Relaxed structures from a DFT study of these cases:
- solid Rh(C11H18P)(CO) (C11H18P has SMILES CCP(CC)CCc1cc[cH-]c1); molecular crystal, 4 formula units per primitive cell
- gaseous Rh(C11H18P)(CO) (C11H18P has SMILES CCP(CC)CCc1cc[cH-]c1); 4 formula units per primitive cell

They can include metastable forms, forms that only their symmetry keeps from distorting, and reference structures, such as a clean host or a free molecule. Many lattices were held, and may come from another functional.

The crystal (Rh(C11H18P)(CO)), relaxed in rev-vdW-DF2 with the lattice free:
{"group": "Pna2_1", "cell": {"a": 11.432, "b": 9.886, "c": 10.988}, "sites": [["C", "4a", 0.0056, 0.6537, 0.3879], ["C", "4a", 0.0544, 0.3869, 0.997], ["C", "4a", 0.0551, 0.4044, 0.7846], ["C", "4a", 0.0712, 0.2544, 0.4197], ["C", "4a", 0.0858, 0.956, 0.7033], ["C", "4a", 0.1169, 0.7357, 0.3809], ["C", "4a", 0.1443, 0.4786, 0.9619], ["C", "4a", 0.1457, 0.4876, 0.8309], ["C", "4a", 0.1731, 0.8753, 0.0714], ["C", "4a", 0.1807, 0.0039, 0.9953], ["C", "4a", 0.1954, 0.8868, 0.7535], ["C", "4a", 0.2099, 0.6604, 0.3057], ["H", "4a", 0.0244, 0.9828, 0.7765], ["H", "4a", 0.0306, 0.3589, 0.0899], ["H", "4a", 0.034, 0.3892, 0.6887], ["H", "4a", 0.039, 0.887, 0.6413], ["H", "4a", 0.0938, 0.0348, 0.9609], ["H", "4a", 0.1008, 0.8364, 0.3407], ["H", "4a", 0.1072, 0.0479, 0.6513], ["H", "4a", 0.1132, 0.8897, 0.1486], ["H", "4a", 0.1399, 0.7892, 0.0177], ["H", "4a", 0.1498, 0.7545, 0.4738], ["H", "4a", 0.1724, 0.7909, 0.7993], ["H", "4a", 0.1815, 0.6525, 0.2101], ["H", "4a", 0.2047, 0.2122, 0.8073], ["H", "4a", 0.2058, 0.5303, 0.0215], ["H", "4a", 0.2083, 0.546, 0.7778], ["H", "4a", 0.2147, 0.089, 0.0501], ["H", "4a", 0.2401, 0.3481, 0.607], ["H", "4a", 0.243, 0.3605, 0.1798], ["O", "4a", 0.1043, 0.1415, 0.4308], ["P", "4a", 0.2202, 0.4859, 0.3646], ["Rh", "4a", 0.0339, 0.4318, 0.3999]]}

A free molecule (12 C, 18 H, 1 O, 1 P and 1 Rh atoms), relaxed in rev-vdW-DF2:
33
pbc="F F F"
H -3.309 1.941 -1.258
H -2.306 2.041 0.214
H -3.405 0.664 -0.027
H -2.88 -3.327 -0.011
H -3.056 -1.903 -1.053
H -1.642 -2.968 -1.23
H 2.724 -0.745 -1.966
H 1.576 0.579 -2.21
H -0.933 1.31 -1.784
H -1.993 -0.098 -2.011
H -0.899 -2.315 1.149
H -2.267 -1.215 1.261
H 1.086 -2.045 -0.664
H 0.259 -1.52 -2.15
H 3.326 0.649 2.991
H 2.771 3.06 1.892
H 2.984 -1.244 1.095
H 2.107 2.673 -0.709
O -1.516 1.284 3.165
C -0.582 1.135 2.465
C -2.717 1.354 -0.541
C -2.325 -2.511 -0.499
C 1.892 -0.194 -1.49
C -1.593 0.602 -1.256
C -1.571 -1.683 0.544
C 0.725 -1.161 -1.217
C 3.005 0.818 1.966
C 2.708 2.103 1.379
C 2.827 -0.175 0.973
C 2.368 1.906 0.015
C 2.358 0.487 -0.224
P -0.502 -0.327 -0.095
Rh 0.783 0.824 1.287

A free molecule (12 C, 18 H, 1 O, 1 P and 1 Rh atoms), relaxed in rev-vdW-DF2:
33
pbc="F F F"
H -3.048 -2.619 -1.357
H -2.634 -1.771 0.159
H -1.677 -3.171 -0.373
H 3.156 -2.679 0.451
H 3.126 -0.99 -0.095
H 2.278 -1.445 1.399
H 0.773 2.72 -1.969
H -0.795 1.901 -2.001
H -1.871 -0.457 -1.857
H -0.867 -1.825 -2.389
H 0.696 -2.905 0.061
H 1.479 -2.387 -1.446
H 1.936 0.666 -1.282
H 0.907 0.216 -2.663
H 0.735 2.667 3.213
H -1.926 2.773 2.728
H 2.012 2.323 0.857
H -2.31 2.53 0.055
O -0.888 -1.934 2.925
C -0.715 -0.928 2.339
C -2.216 -2.278 -0.724
C 2.525 -1.78 0.381
C 0.175 1.933 -1.477
C -1.3 -1.33 -1.5
C 1.251 -2.076 -0.41
C 0.89 0.576 -1.618
C 0.266 2.571 2.237
C -1.153 2.627 1.978
C 0.936 2.394 1.003
C -1.358 2.508 0.579
C -0.072 2.279 -0.027
P 0.084 -0.656 -0.484
Rh -0.395 0.547 1.306
